Relaxed surfaces of LaWN3 (Pca21)

Miller indices refer to the conventional cell with roughly a = 5.6 Å, b = 5.6 Å, c = 16.1 Å. A slab's termination, or an adsorbate's site, needn't be the most stable one. Unless it was free, the lattice is the bulk crystal's, which may come from another functional.

A (100) slab (16 La, 48 N and 16 W atoms), relaxed in r2SCAN with the first 32 atoms held:
80
Lattice="5.6511 0 0 0 16.2063 0 0 0 26.7594" pbc="T T F"
W 1.377 2.22 11.82
La 4.218 4.186 11.784
W 1.41 6.258 11.795
La 4.241 8.233 11.881
N 1.113 12.153 11.911
N 1.113 4.05 12.02
N 1.695 8.093 11.963
N 1.695 16.196 11.968
La 4.241 0.13 12.05
W 1.377 10.323 12.111
La 4.218 12.289 12.148
W 1.41 14.361 12.136
N 5.493 9.921 13.162
N 5.492 14.383 13.192
N 2.972 2.24 13.284
N 2.973 5.85 13.27
N 2.679 10.343 13.476
N 2.679 13.954 13.489
N 0.158 1.818 13.597
N 0.159 6.28 13.567
W 4.274 2.22 14.648
La 1.433 4.186 14.611
W 4.241 6.258 14.623
La 1.41 8.233 14.709
N 4.539 12.153 14.739
N 4.539 4.05 14.848
N 3.956 8.093 14.791
N 3.956 16.196 14.796
La 1.41 0.13 14.878
W 4.274 10.323 14.939
La 1.433 12.289 14.976
W 4.241 14.361 14.964
N 0.412 6.149 8.12
N 2.691 10.231 8.121
N 0.414 2.024 8.179
N 2.682 14.177 8.161
La 1.608 4.097 8.894
N 4.149 4.078 9.03
La 1.522 8.285 9.036
N 4.172 0.114 9.146
W 4.571 2.01 9.142
W 4.577 6.189 9.103
N 4.147 8.053 9.099
N 4.578 12.208 9.162
La 1.509 16.139 9.175
W 4.088 10.314 9.274
La 1.387 12.231 9.331
W 4.088 14.174 9.302
N 2.449 2.162 10.323
N 2.474 5.96 10.311
N 0.33 9.908 10.269
N 0.364 14.384 10.277
N 5.34 6.197 10.819
N 3.131 10.343 10.823
N 3.152 14.069 10.849
N 5.309 2.01 10.866
N 2.52 2.24 15.937
N 2.499 5.966 15.91
N 0.342 10.114 15.894
N 0.311 14.3 15.941
N 3.202 10.265 16.436
N 3.178 14.063 16.449
N 5.321 1.805 16.49
N 5.287 6.28 16.482
La 4.264 4.128 17.428
W 1.563 2.211 17.486
W 1.564 6.071 17.457
N 1.073 4.105 17.597
La 4.142 8.036 17.584
N 1.479 8.217 17.614
W 1.08 10.113 17.617
La 4.129 0.182 17.724
N 1.502 12.181 17.729
W 1.074 14.292 17.656
N 1.504 16.156 17.661
La 4.043 12.2 17.865
N 2.96 2.127 18.638
N 2.969 6.074 18.598
N 5.238 10.127 18.581
N 5.239 14.252 18.639

A (114) slab (32 La, 96 N and 32 W atoms), relaxed in r2SCAN with the first 64 atoms held:
160
Lattice="7.9952 0 0 -0.0131 22.767 0 0 0 26.7836" pbc="T T F"
N 6.027 2.737 11.7
W 7.913 2.722 11.745
N 5.968 8.489 11.656
W 3.864 2.686 11.781
La 1.924 16.947 11.84
La 5.926 16.95 11.837
W 3.864 19.802 11.758
W 7.858 19.8 11.761
La 1.839 22.675 11.797
La 5.866 22.696 11.776
La 2.05 5.479 11.925
La 6.052 5.482 11.922
W 0.111 8.247 11.932
W 4.112 8.249 11.93
W 4.064 13.925 11.928
N 5.949 13.88 11.944
W 0.117 13.961 11.891
N 1.945 14.487 11.929
La 2.103 11.111 11.98
La 6.13 11.131 11.96
N 6.002 19.529 12.004
N 2.011 20.134 12.003
N 2.036 2.731 12.307
N 1.964 8.496 12.261
N 7.744 6.927 13.239
N 4.163 10.08 13.218
N 0.162 12.622 13.219
N 7.821 1.188 13.27
N 4.194 4.358 13.262
N 4.184 15.744 13.259
N 0.231 18.283 13.267
N 4.234 21.41 13.272
N 7.793 4.077 13.546
N 4.172 7.238 13.536
N 7.736 9.782 13.52
N 3.722 12.926 13.511
N 7.782 15.464 13.544
N 4.26 1.484 13.571
N 3.803 18.584 13.574
N 7.807 21.112 13.575
N 1.974 5.681 14.502
N 2.019 22.697 14.546
W 3.864 16.992 14.606
W 7.865 16.994 14.604
La 1.871 19.888 14.622
La 5.84 19.868 14.642
W 7.852 22.645 14.627
W 3.905 22.681 14.591
W 4.118 11.153 14.737
La 1.931 14.142 14.683
La 5.925 14.139 14.686
La 2.057 2.675 14.768
La 6.051 2.672 14.771
W 0.118 5.441 14.776
W 4.112 5.439 14.778
La 2.136 8.324 14.805
La 6.104 8.303 14.826
W 0.069 11.117 14.773
N 1.955 11.072 14.79
N 5.946 11.68 14.775
N 2.008 16.721 14.85
N 6.011 17.326 14.848
N 5.965 5.688 15.107
N 6.024 22.69 15.153
N 3.978 1.628 8.016
N 7.917 3.857 8.039
N 3.963 18.629 8.021
N 7.936 20.859 8.027
N 4.029 7.303 8.07
N 7.935 9.535 8.068
N 4.039 12.899 8.061
N 7.958 15.146 8.063
La 1.971 2.76 8.856
N 2.003 5.523 8.916
N 1.986 11.247 8.946
La 2.021 19.763 8.945
N 6.029 0.034 8.995
La 5.967 2.725 9.038
La 2.001 8.463 9.034
N 1.972 16.907 9.008
N 6.031 17.127 9.024
La 5.957 19.667 8.965
W 7.904 22.332 9.04
N 1.993 22.539 8.956
W 3.913 0.155 9.055
W 0.039 5.301 9.122
W 4 5.854 9.101
La 5.979 8.488 9.149
La 5.994 14.009 9.124
La 2.071 14.083 9.115
W 7.928 16.604 9.088
W 3.909 17.152 9.136
N 5.974 5.523 9.159
W 0.043 10.958 9.17
N 5.994 11.244 9.219
W 3.972 11.461 9.157
N 4.107 15.282 10.097
N 0.207 1.641 10.221
N 3.848 3.781 10.236
N 3.833 9.503 10.181
N 0.162 18.761 10.236
N 4.145 20.922 10.21
N 0.097 7.249 10.288
N 0.099 12.985 10.259
N 3.836 1.03 10.714
N 7.832 15.829 10.748
N 3.849 18.144 10.732
N 7.832 21.521 10.73
N 0.153 4.42 10.755
N 3.882 6.664 10.78
N 0.138 10.082 10.783
N 3.819 12.419 10.755
N 0.065 13.001 15.81
N 4.099 15.272 15.835
N 3.846 20.983 15.834
N 0.146 1.674 15.873
N 3.895 3.872 15.887
N 0.14 7.312 15.891
N 4.153 9.531 15.851
N 0.147 18.703 15.855
N 3.883 1.082 16.44
N 0.107 4.51 16.384
N 3.771 6.69 16.423
N 7.764 10.176 16.372
N 3.819 12.31 16.405
N 7.835 15.873 16.411
N 3.879 18.112 16.449
N 0.203 21.595 16.365
W -0.005 13.9 17.407
W 7.977 19.582 17.446
N 6 19.873 17.385
W 3.917 20.041 17.416
N 6.025 2.765 17.507
W 3.997 2.946 17.514
W 0.059 8.117 17.543
W 4.053 8.704 17.529
N 5.922 13.997 17.52
N 1.956 14.228 17.506
W 3.98 14.429 17.46
La 1.915 16.982 17.481
La 5.934 17.042 17.46
W 0.035 2.416 17.55
La 5.983 5.571 17.623
N 5.963 8.275 17.604
N 1.963 8.582 17.603
La 1.957 11.318 17.571
La 5.939 11.432 17.572
La 2.03 22.608 17.583
La 5.974 22.57 17.555
N 1.995 2.803 17.72
La 2.054 5.529 17.686
N 1.98 19.864 17.68
N -0.003 12.468 18.531
N 3.985 15.865 18.529
N 7.928 18.152 18.54
N 7.982 0.967 18.58
N 4.065 4.417 18.598
N 0.04 6.68 18.608
N 4.018 10.172 18.552
N 4.046 21.462 18.564
